Relaxed surfaces of NiMg4In (P4/mmm)

Miller indices refer to the conventional cell with roughly a = 3.1 Å, c = 11.5 Å. A slab's termination, or an adsorbate's site, needn't be the most stable one. Unless it was free, the lattice is the bulk crystal's, which may come from another functional.

A (001) slab (1 In, 4 Mg and 1 Ni atoms), relaxed in r2SCAN with the first 2 atoms held:
6
Lattice="3.1336 0 0 0 3.1336 0 0 0 24.028" pbc="T T F"
Ni 0 0 10.892
Mg 1.567 1.567 12.344
Mg 0 0 7.265
Mg 1.567 1.567 9.461
Mg 0 0 14.578
In 1.567 1.567 16.809

A (103) slab (5 In, 20 Mg and 5 Ni atoms), relaxed in r2SCAN with the first 6 atoms held:
30
Lattice="3.1336 0 0 0 15.1904 0 0 0 24.8499" pbc="T T F"
Mg 1.567 11.483 12.093
Mg 0 14.235 12.267
In 1.567 1.777 12.425
Ni 0 9.372 12.425
Mg 0 4.509 12.583
Mg 1.567 7.262 12.757
Mg 1.567 0.618 6.94
Mg 0 3.589 7.226
In 1.567 6.39 7.343
Mg 1.567 12.002 7.368
Mg 0 9.118 7.65
Ni 0 14.051 7.975
Ni 0 11.227 9.402
Mg 0 0.97 9.657
Mg 1.567 13.371 9.838
In 1.567 3.746 9.916
Mg 0 6.46 10.066
Mg 1.567 9.257 10.301
Mg 1.567 9.488 14.549
Mg 0 12.285 14.783
In 1.567 14.999 14.934
Mg 1.567 5.374 15.012
Mg 0 2.584 15.193
Ni 0 7.518 15.447
Ni 0 4.694 16.875
Mg 0 9.627 17.2
Mg 1.567 6.743 17.482
In 1.567 12.355 17.507
Mg 0 15.156 17.624
Mg 1.567 2.936 17.91

A (203) slab (16 In, 64 Mg and 16 Ni atoms), relaxed in r2SCAN with the first 36 atoms held:
96
Lattice="6.2673 0 0 0 25.6488 0 0 0 25.9087" pbc="T T F"
In 1.567 4.977 10.814
In 4.7 4.977 10.814
Mg 1.567 22.575 11.011
Mg 4.7 22.575 11.011
Mg 0 2.314 11.45
Mg 3.134 2.314 11.45
Ni 0 11.102 11.543
Ni 3.134 11.102 11.543
Mg 0 19.889 11.637
Mg 3.134 19.889 11.637
Mg 1.567 25.277 12.076
Mg 4.7 25.277 12.076
In 1.567 17.227 12.272
In 4.7 17.227 12.272
Mg 1.567 9.176 12.469
Mg 4.7 9.176 12.469
Mg 0 14.565 12.908
Mg 3.134 14.565 12.908
Ni 0 23.352 13.001
Ni 3.134 23.352 13.001
Mg 0 6.49 13.095
Mg 3.134 6.49 13.095
Mg 1.567 11.878 13.533
Mg 4.7 11.878 13.533
In 1.567 3.828 13.73
In 4.7 3.828 13.73
Mg 1.567 21.426 13.927
Mg 4.7 21.426 13.927
Mg 0 1.166 14.365
Mg 3.134 1.166 14.365
Ni 0 9.953 14.459
Ni 3.134 9.953 14.459
Mg 0 18.74 14.552
Mg 3.134 18.74 14.552
Mg 1.567 24.128 14.991
Mg 4.7 24.128 14.991
Mg 0.003 10.534 7.057
Mg 3.131 10.534 7.057
In 1.567 7.886 7.452
In 4.7 7.906 7.459
Mg 4.7 13.634 7.776
Mg 1.567 13.664 7.772
Mg 0.01 5.281 7.982
Mg 3.123 5.281 7.982
Mg 4.7 24.398 8.298
Mg 4.7 2.689 8.506
Mg 1.567 24.997 8.457
Mg 3.136 21.548 8.617
Mg 6.265 21.548 8.617
Mg 1.567 2.414 8.775
Ni 0.018 12.138 9.015
Ni 3.116 12.138 9.015
In 1.567 18.838 9.139
In 4.7 18.777 9.174
Ni 3.524 0.722 9.579
Ni 5.877 0.722 9.579
Mg 1.567 10.209 9.67
Mg 4.7 10.229 9.665
Mg 3.134 15.992 9.729
Mg 6.267 15.992 9.729
Mg 0.001 7.595 10.183
Mg 3.132 7.595 10.183
Ni 0.03 24.23 10.261
Ni 3.104 24.23 10.261
Mg 1.567 13.113 10.77
Mg 4.7 13.11 10.758
Mg 1.567 7.974 15.214
Mg 4.7 7.978 15.216
In 1.567 16.056 15.265
In 4.7 16.06 15.263
Ni 0 22.146 15.922
Ni 3.134 22.146 15.922
Mg 0 13.545 16.017
Mg 3.133 13.545 16.017
Mg 0.001 5.384 16.254
Mg 3.133 5.384 16.254
Mg 1.567 10.811 16.36
Mg 4.7 10.812 16.363
In 1.567 2.724 16.757
In 4.7 2.731 16.76
Mg 1.567 20.239 16.859
Mg 4.7 20.241 16.862
Ni 0 8.845 16.985
Ni 3.133 8.845 16.985
Mg 0 0.179 17.394
Mg 3.133 0.179 17.394
Mg 0 17.512 17.45
Mg 3.134 17.512 17.45
Mg 1.567 23.147 17.749
Mg 4.7 23.148 17.753
Mg 1.567 7.44 18.328
Mg 4.7 7.433 18.322
In 1.567 12.997 18.703
In 4.7 13.003 18.702
Mg 0.001 10.343 19.014
Mg 3.133 10.343 19.014
